Relaxed structures: amorphous Sb40As20Te40

A learned potential made each cell by melting and quenching, and DFT then relaxed it at 0 K.

A cell of the glass, with its volume free (20 As, 40 Sb and 40 Te atoms), relaxed in r2SCAN+rVV10:
100
Lattice="14.7691 0 0 0 14.7691 0 0 0 14.7691" pbc="T T T"
Te 6.839 8.115 0.321
As 1.647 8.701 0.486
Sb 9.203 4.108 0.82
Sb 6.506 12.01 1.123
Sb 2.553 12.515 1.112
Sb 10.87 14.353 1.116
Sb 14.521 2.005 1.21
Sb 2.23 5.596 1.328
Sb 11.551 5.673 1.396
As 3.695 3.325 1.486
As 3.458 10.005 1.59
Sb 6.842 1.392 1.842
Sb 9.004 9.156 2.017
Te 7.185 5.578 2.324
Te 11.463 1.908 2.572
Te 0.015 8.946 2.575
As 4.345 0.688 2.686
As 4.579 12.957 2.834
Te 8.432 14.005 2.82
Te 0.212 4.397 2.956
Sb 12.564 12.851 2.981
As 3.439 6.936 3.372
Sb 0.967 12.055 3.54
Te 1.074 0.295 3.558
Te 11.491 10.348 3.79
Te 7.173 10.308 3.879
Te 7.527 3.226 4.014
Te 9.877 6.727 4.038
As 4.291 4.896 4.518
Sb 1.104 7.082 4.624
Sb 3.602 11.123 4.677
Sb 9.729 1.108 5.015
Sb 13.625 1.507 5.014
Sb 4.856 1.404 5.256
As 6.443 13.988 5.443
Sb 11.937 13.998 5.534
Sb 9.537 11.188 5.679
Te 2.14 3.919 5.776
Te 12.062 6.978 5.825
Te 11.099 3.494 5.976
Te 6.127 5.761 6.169
Sb 8.585 8.579 6.38
Te 2.244 8.862 6.6
As 2.967 0.089 6.732
Sb 4.543 12.699 6.934
As 7.943 0.134 7.148
Te 0.614 12.326 7.055
Sb 14.215 9.752 7.393
Te 14.573 1.34 7.747
Te 6.869 2.353 7.914
Sb 10.684 7.663 8.216
Te 7.025 10.191 8.191
Te 14.419 5.753 8.285
Te 11.468 10.959 8.276
Sb 12.207 2.859 8.507
Te 9.04 5.283 8.477
Sb 5.449 7.735 8.456
Sb 2.254 3.472 8.59
Sb 13.188 13.312 8.563
Sb 4.08 1.193 8.953
Te 10.522 0.701 9.243
Te 2.982 11.019 9.435
As 3.923 5.353 9.466
Sb 1.893 7.156 9.586
Te 6.292 13.59 9.94
Sb 0.346 9.946 10.221
Sb 7.215 6.398 10.366
Sb 8.777 12.459 10.741
Sb 8.119 1.636 10.925
Sb 13.411 4.998 10.876
Te 4.163 8.944 10.941
As 14.411 12.454 10.879
As 9.053 8.328 11.029
Te 2.45 0.037 11.163
Te 14.544 2.393 11.232
Te 12.363 8.884 11.281
As 9.857 3.583 11.696
Sb 3.065 4.328 11.842
Sb 12.029 11.674 11.825
Sb 4.293 12.804 11.887
Sb 12.311 0.544 11.973
Te 5.377 2.362 12.174
Te 0.8 6.391 12.183
Sb 7.688 10.264 12.395
As 10.234 6.636 12.489
Te 9.151 14.389 12.857
As 8.465 5.052 13.138
Te 4.392 6.29 13.43
As 10.977 2.317 13.501
Te 0.853 10.702 13.679
As 12.979 8.381 13.838
Te 12.959 4.037 14.063
Te 5.654 14.097 14.116
Te 13.734 14.345 14.351
Te 2.208 2.135 14.457
Sb 5.745 3.999 14.54
As 5.098 10.065 14.537
Sb 12.891 10.978 14.52
Te 9.458 11.138 14.476
As 10.721 7.729 14.624

A cell of the glass, with its volume free (20 As, 40 Sb and 40 Te atoms), relaxed in r2SCAN+rVV10:
100
Lattice="14.8193 0 0 0 14.8193 0 0 0 14.8193" pbc="T T T"
Sb 6.219 13.792 0.295
Te 14.244 3.507 0.659
Sb 0.299 12.301 0.73
Te 4.723 4.243 0.812
Te 8.704 8.821 0.751
As 7.049 6.68 1.019
As 3.749 9.277 1.118
As 1.781 14.476 1.26
Te 1.994 7.291 1.406
As 5.875 11.431 1.533
Sb 12.954 9.75 1.605
Sb 9.69 12.465 1.639
Te 12.773 14.482 1.869
Sb 11.048 7.409 2.008
Sb 7.283 2.439 2.143
Sb 11.258 2.22 2.202
Te 9.168 4.687 2.348
Te 4.83 0.276 2.409
As 7.96 10.59 2.616
Sb 0.195 0.766 3.234
Sb 3.834 5.886 3.167
Te 2.173 3.575 3.267
Te 13.677 6.171 3.417
Te 9.143 0.75 3.526
Te 11.568 11.742 3.639
Te 2.432 11.668 3.835
Sb 5.131 12.649 3.814
Sb 14.675 8.756 3.911
Te 5.781 3.349 4.393
Te 4.959 9.202 4.548
Te 12.525 2.749 4.653
Sb 10.636 9.21 4.681
Sb 0.494 4.659 5.281
As 0.259 14.043 5.504
Te 2.293 6.832 5.605
Te 6.904 7.546 5.663
Sb 8.275 3.165 5.795
As 12.943 8.796 6.025
Te 7.777 11.711 6.018
As 4.026 14.598 6.043
Sb 2.916 10.335 6.312
As 7.254 0.776 6.443
As 13.083 11.215 6.505
Sb 9.925 13.51 6.486
Sb 12.893 0.356 6.589
Sb 1.8 1.001 6.811
Te 11.031 5.842 6.795
Sb 4.988 5.685 6.921
As 9.265 9.745 6.967
As 5.119 1.584 7.375
Te 4.168 12.494 7.636
Te 13.713 2.751 7.942
Sb 10.882 3.243 7.897
As 0.146 11.613 8.017
Te 11.043 11.429 8.203
Te 7.22 4.252 8.289
As 0.297 7.933 8.305
Sb 8.798 0.349 8.585
Te 4.687 7.858 8.719
Sb 9.292 6.584 9.094
Te 2.917 4.35 9.163
Te 13.816 13.671 9.205
Sb 13.337 6.187 9.333
Sb 2.274 0.028 9.54
As 4.904 1.035 9.742
Te 7.327 10.324 9.671
Sb 6.541 13.667 9.676
As 0.017 9.915 9.811
Sb 2.273 7.149 10.045
Te 11.567 8.203 10.184
Sb 1.142 2.558 10.536
Sb 10.512 4.376 10.544
Te 2.525 10.297 10.456
Sb 5.66 5.56 11.061
As 9.957 13.545 11.064
Te 12.817 1.479 11.342
Sb 8.584 2.302 11.371
Sb 9.495 10.864 11.515
Te 14.573 5.601 11.927
Te 7.91 7.193 11.885
Sb 5.584 10.628 12.005
As 7.741 13.989 12.08
Sb 13.19 10.423 12.238
As 3.841 6.841 12.613
Te 6.348 3.349 12.792
Te 14.569 12.879 12.757
Te 2.685 2.098 12.943
Sb 12.491 3.968 13.11
Sb 11.547 14.485 13.134
As 7.67 11.748 13.231
Te 4.102 13.061 13.348
Te 9.766 1.823 13.937
Te 11.264 6.77 14.048
Sb 2.478 5.021 14.095
Sb 8.652 5.352 14.069
Sb 5.5 8.299 14.101
Te 14.608 8.763 14.066
Sb 2.271 10.668 14.084
Sb 0.313 1.081 14.27
Te 11.041 11.091 14.281

A cell of the glass, with its volume free (20 As, 40 Sb and 40 Te atoms), relaxed in r2SCAN+rVV10:
100
Lattice="14.811 0 0 0 14.811 0 0 0 14.811" pbc="T T T"
As 13.306 1.527 0.012
Sb 11.07 10.577 0.06
Sb 2.434 1.451 0.224
Sb 6.684 0.482 0.493
As 12.747 8.478 0.504
Sb 6.511 6.635 0.71
Te 8.682 9.128 0.66
As 4.465 2.802 1.336
Te 0.291 12.806 1.439
Sb 8.638 4.782 1.642
Te 11.559 2.651 1.699
Sb 10.851 6.791 2.029
Te 0.909 7.159 2.227
Sb 3.264 8.655 2.509
Sb 12.565 13.667 2.475
Sb 13.008 4.885 2.567
As 11.576 11.155 2.627
Sb 14.089 9.516 2.694
Sb 4.179 14.218 2.745
Te 5.453 11.637 2.966
Sb 2.834 4.131 3.111
Te 0.744 1.624 3.29
Te 7.055 2.527 3.322
Te 4.78 6.372 3.381
Sb 7.626 9.141 3.692
Sb 1.505 13.742 3.893
Sb 7.998 13.333 4.036
Te 8.894 6.486 4.161
Sb 9.7 11.006 4.578
Te 10.293 0.122 4.844
Sb 9.359 2.868 4.793
Te 12.642 8.402 4.942
Sb 5.129 0.833 5.125
As 4.027 3.319 5.387
Te 1.699 10.462 5.427
Sb 12.84 4.838 5.501
Te 0.855 5.215 5.574
Te 13.095 12.712 5.931
Te 12.898 1.994 6.061
Sb 1.596 2.513 6.195
Sb 4.351 11.973 6.185
Sb 6.23 9.165 6.358
Sb 3.142 8.035 6.701
Sb 14.059 10.089 6.802
Sb 6.91 13.339 6.802
Te 2.97 14.468 6.847
Te 6.88 6.545 7.271
Te 8.215 3.154 7.388
Te 10.124 7.854 7.725
Sb 9.488 0.413 7.789
Te 4.316 5.589 7.754
Sb 14.497 14.139 7.977
Sb 7.975 10.815 8.307
As 11.667 1.985 8.434
As 0.988 7.834 8.456
Te 10.54 12.396 8.541
Te 5.392 2.56 8.608
As 11.261 5.656 8.719
As 14.739 5.658 8.867
Te 4.04 11.591 8.962
Te 2.379 2.59 9.142
Sb 4.406 8.806 9.224
As 0.449 11.948 9.334
Sb 5.836 14.69 9.388
Sb 12.42 9.714 9.613
As 12.522 0.042 9.708
As 8.589 8.478 9.769
Te 9.533 4.623 10.401
Te 8.363 0.699 10.512
Sb 12.948 6.86 10.516
As 2.087 8.325 10.588
As 7.082 12.056 10.55
As 1.169 4.442 10.654
Sb 2.09 13.561 10.737
As 13.492 11.748 11.034
As 14.005 1.504 11.112
Sb 3.233 5.99 11.243
Sb 9.578 12.788 11.286
Te 10.251 9.661 11.468
Te 6.495 9.911 11.927
Sb 2.512 11.132 12.264
Te 3.699 1.701 12.466
Sb 6.071 3.923 12.454
As 12.168 2.196 12.709
Te 7.187 6.589 12.673
Te 0.188 14.457 12.674
Te 12.861 4.715 12.867
Te 10.157 5.726 12.895
Sb 5.396 14.326 12.854
As 14.746 11.113 13.103
Te 14.485 8.497 13.271
Te 8.137 2.618 14.013
Sb 2.42 6.106 14.101
Te 3.603 12.709 14.392
Te 0.736 3.63 14.568
Te 4.026 8.678 14.565
Te 8.432 13.029 14.644
As 4.753 4.722 14.655
Sb 6.301 10.904 14.768
Te 11.398 14.378 14.788

A cell of the glass, with its volume free (20 As, 40 Sb and 40 Te atoms), relaxed in r2SCAN+rVV10:
100
Lattice="14.8323 0 0 0 14.8323 0 0 0 14.8323" pbc="T T T"
Sb 5.361 7.894 0.334
Te 8.879 13.111 0.416
Sb 6.209 14.08 0.397
Sb 2.153 3.513 0.515
Te 3.282 0.857 0.713
Sb 14.753 10.447 0.676
As 5.644 10.518 0.685
Sb 2.65 8.644 0.962
Te 6.192 4.276 1.228
Te 12.498 12.211 1.194
Te 14.281 1.245 1.608
Sb 8.214 10.538 1.571
As 11.812 1.255 2.453
Sb 8.33 2.96 2.647
Te 8.708 7.358 2.603
As 4.142 10.276 2.636
As 11.193 10.407 2.639
Sb 4.077 2.675 2.697
Te 2.524 6.444 2.667
Te 12.674 8.177 2.72
Te 11.647 3.846 3.043
Sb 14.409 5.259 2.956
Sb 5.941 6.665 3.023
Te 3.334 12.787 3.027
As 0.404 2.711 3.548
Sb 6.631 1.009 3.982
Sb 14.006 13.03 3.988
Te 7.489 11.462 4.185
Sb 8.904 13.975 4.216
As 12.357 0.271 4.678
Te 8.282 4.737 4.833
Te 1.152 9.801 4.772
Te 2.542 0.788 4.928
Te 11.82 11.46 4.994
Te 5.228 9.045 5.237
As 13.93 1.931 5.547
Sb 13.154 8.645 5.549
Sb 4.533 13.632 5.521
Te 14.497 5.914 5.731
Sb 2.822 7.323 5.652
As 9.943 1.695 5.755
Te 4.527 4.629 5.839
Sb 11.85 3.663 5.936
Te 10.19 8.025 6.135
Sb 7.386 2.508 6.398
Sb 2.24 3.201 6.479
Te 14.395 13.11 6.921
Te 8.169 13.711 6.932
Sb 1.232 10.636 7.482
As 3.519 12.033 7.536
As 6.469 8.571 7.58
Sb 8.457 10.378 7.828
Sb 10.571 0.269 7.927
Sb 11.342 6.344 8.047
Te 8.97 4.856 8.444
Te 4.923 0.744 8.53
Te 2.67 7.996 8.49
As 2.877 2.354 8.949
Te 12.498 2.587 8.936
Te 13.158 9.594 8.85
Sb 11.982 12.259 8.885
Sb 4.727 9.948 9.204
Sb 0.657 14.761 9.33
As 3.896 4.598 9.529
As 8.742 1.193 9.643
As 3.045 13.328 9.613
Te 7.003 12.124 9.735
Sb 6.987 6.727 9.939
Te 14.354 6.314 10.037
As 8.83 8.777 10.024
Sb 6.082 3.105 10.253
Sb 11.373 7.997 10.443
As 13.996 12.878 10.525
Sb 10.229 3.253 10.604
Sb 0.141 3.493 10.811
Te 2.007 11.069 10.829
As 2.512 4.697 11.577
Te 10.723 11.866 11.556
Te 5.448 8.589 11.781
Sb 9.091 14.316 11.771
Sb 7.924 10.424 11.943
Sb 1.358 7.126 12.022
Te 7.619 4.922 12.086
Te 0.998 0.834 12.155
As 11.977 5.491 12.359
Sb 4.731 1.984 12.549
Te 5.186 13.207 12.672
Sb 13.476 14.144 12.814
Te 11.227 1.106 12.879
Te 13.998 9.591 12.911
As 13.778 3.951 13.196
Sb 3.458 11.067 13.283
Sb 4.209 4.605 13.635
Te 7.226 1.505 13.812
Te 10.159 9.015 13.901
As 0.315 5.789 14.126
Sb 12.769 7.29 14.207
Te 10.618 4.731 14.561
Sb 8.612 6.777 14.607
Te 1.439 12.653 14.671

A cell of the glass, with its volume free (20 As, 40 Sb and 40 Te atoms), relaxed in r2SCAN+rVV10:
100
Lattice="15.0031 0 0 0 15.0031 0 0 0 15.0031" pbc="T T T"
Te 8.675 2.422 0.018
Te 11.346 13.39 0.003
Te 2.181 1.107 0.349
As 5.062 13.042 0.53
Sb 2.294 8.487 0.876
Sb 14.676 6.916 0.965
Te 12.889 1.979 1.101
Sb 11.702 9.205 1.296
Sb 4.756 0.611 1.393
Sb 10.045 4.613 1.469
Te 7.671 6.059 1.61
Te 9.009 9.96 1.73
Te 5.41 9.338 1.937
Te 1.637 11.588 2.194
Sb 9.681 0.954 2.641
Te 11.638 6.969 3.007
Sb 5.026 12.005 3.009
Sb 7.807 12.943 3.099
Sb 1.115 14.217 3.126
Te 3.887 4.026 3.245
Sb 12.605 11.1 3.301
Sb 1.247 2.905 3.527
Sb 12.742 3.108 3.739
Sb 2.925 6.66 3.725
Te 0.27 5.646 3.805
Te 7.252 0.673 3.951
As 10.082 3.209 4.025
Te 3.721 14.984 4.003
As 13.14 0.466 4.091
Sb 9.328 8.584 4.191
Te 14.71 9.462 4.299
Te 10.941 14.428 5.004
Te 6.292 6.276 5.099
As 10.947 10.444 5.297
As 0.183 13.182 5.421
Te 6.917 9.765 5.568
Sb 5.656 3.632 5.763
Sb 8.286 12.22 5.916
Sb 9.041 5.906 6.023
As 14.262 0.326 6.277
Te 1.086 2.26 6.292
Sb 12.821 8.756 6.275
Sb 9.702 1.795 6.591
Sb 3.498 7.087 6.615
Te 2.844 10.524 6.735
Sb 2.391 13.369 6.883
Te 12.026 5.222 7.044
Te 6.096 13.634 7.026
Sb 0.663 7.304 7.341
As 12.179 2.602 7.369
Te 3.589 4.423 7.509
Te 8.053 3.879 7.834
As 9.282 7.749 8.025
Te 13.618 10.852 8.045
Sb 5.709 10.6 8.356
Te 11.484 13.913 8.409
As 9.393 0.222 8.901
Te 4.128 0.94 8.887
Sb 1.092 9.753 8.852
Te 0.622 5.068 9.096
Te 0.692 13.8 9.115
As 10.778 6.095 9.249
Te 8.436 11.125 9.34
Te 5.21 7.997 9.412
As 7.489 6.758 9.486
Sb 6.996 13.506 9.816
As 12.701 7.597 9.891
Sb 12.213 2.915 10.014
Sb 6.241 1.951 10.515
As 9.727 2.113 10.508
Te 4.648 11.977 10.715
Sb 13.139 0.297 10.956
As 13.989 5.813 11.045
Sb 2.704 14.67 10.974
Te 5.134 4.417 11.15
Sb 1.408 2.277 11.307
As 11.711 11.318 11.416
Sb 1.042 7.384 11.687
Te 8.541 7.858 11.656
Sb 11.772 8.634 12.232
Te 14.001 12.324 12.191
Sb 9.088 5.162 12.458
Sb 10.789 0.828 12.654
Te 8.726 13.769 12.69
Te 5.39 0.626 12.865
As 14.74 1.157 13.046
Sb 3.536 2.878 13.228
As 2.044 5.412 13.241
Te 5.396 7.245 13.362
Sb 2.903 10.075 13.423
As 10.178 11.681 13.375
Te 14.393 8.727 13.557
Sb 13.461 3.444 13.696
Te 11.103 6.103 14.166
Sb 5.641 9.997 14.183
Sb 6.858 4.651 14.323
Sb 2.513 12.664 14.707
As 0.548 4.598 14.983
As 3.535 6.303 14.984
Te 13.833 12.24 14.982

A cell of the glass, with its volume free (20 As, 40 Sb and 40 Te atoms), relaxed in r2SCAN+rVV10:
100
Lattice="14.8003 0 0 0 14.8003 0 0 0 14.8003" pbc="T T T"
Sb 5.477 0.268 0.232
Te 10.5 10.046 0.366
Sb 3.215 2.243 0.706
Sb 10.509 0.591 0.811
Te 8.584 3.433 1.029
Sb 3.327 6.566 1.088
As 11.939 5.868 1.321
Te 4.544 11.048 1.763
Te 1.022 13.529 1.95
Sb 12.389 11.481 1.986
Sb 7.995 12.078 1.992
Te 12.785 1.79 2.119
Te 0.842 4.159 2.091
Te 0.833 9.324 2.076
Sb 9.86 7.397 2.299
Te 5.762 6.689 2.626
Te 6.52 14.362 2.856
Sb 13.894 6.293 3.176
Sb 10.382 13.168 3.229
Te 4.27 2.228 3.347
Sb 7.024 4.112 3.279
Sb 10.967 3.663 3.358
Te 7.475 9.896 3.813
Sb 2.143 11.732 3.811
Te 11.715 8.822 3.904
Sb 1.489 1.075 4.184
Sb 3.149 4.809 4.34
Te 13.514 14.484 4.532
Te 8.961 5.919 4.592
Te 9.157 1.776 4.827
Te 12.877 4.586 5.227
Sb 4.466 8.943 5.334
As 2.909 13.997 5.463
Te 2.01 7.436 5.553
Sb 9.509 9.414 5.69
Te 14.451 12.048 5.655
Te 10.582 12.01 5.788
Te 1.65 3.218 6.189
Te 5.501 4.969 6.252
Sb 6.67 12.946 6.33
As 5.827 1.558 7.113
Sb 9.328 3.356 7.148
As 3.877 10.877 7.237
As 1.419 13.228 7.281
Sb 8.955 14.402 7.436
Sb 5.595 7.573 7.701
Sb 12.388 14.569 7.686
Te 13.53 7.238 7.848
As 7.531 10.867 7.795
As 0.176 0.525 7.859
Te 11.905 2.543 8.044
Sb 1.671 9.658 8.114
Sb 4.131 3.39 8.154
Sb 4.862 14.142 8.202
Sb 2.822 7.023 8.397
Sb 11.866 9.419 8.463
As 7.75 1.717 8.644
As 5.478 10.126 8.967
Te 9.72 7.703 9.134
As 11.244 5.564 9.284
Te 8.941 12.276 9.516
Te 0.691 4.29 9.649
As 14.303 11.761 9.827
As 0.766 0.531 10.235
Te 11.816 14.297 10.584
Te 5.805 4.111 10.714
Sb 14.624 6.834 10.653
As 1.442 10.496 10.692
Sb 6.444 13.975 10.697
Te 9.265 4.37 10.759
Te 2.822 12.693 10.797
As 14.141 2.463 11.046
Sb 6.545 6.904 10.968
Te 12.715 10.032 11.116
As 14.176 13.63 11.446
As 12.393 5.671 11.481
Te 3.784 7.38 11.594
Sb 5.293 11.384 11.578
Te 4.435 0.995 11.932
Sb 8.801 1.034 11.952
Sb 3.266 4.521 12.214
Te 8.038 9.924 12.151
As 11.111 7.58 12.386
Sb 10.485 11.921 12.927
Te 0.78 2.052 13.282
Te 11.044 2.184 13.345
Sb 6.698 2.455 13.398
Sb 9.567 5.56 13.387
As 6.979 6.27 13.528
Te 0.523 6.31 13.617
Te 8.356 13.637 13.839
Sb 1.823 12.899 14.079
Te 0.835 10.187 14.229
Sb 4.189 9.027 14.365
As 4.478 12.504 14.404
Sb 12.799 7.93 14.487
Sb 13.914 3.9 14.627
As 4.569 4.455 14.575
Sb 7.121 8.695 14.578
Te 12.485 13.459 14.627
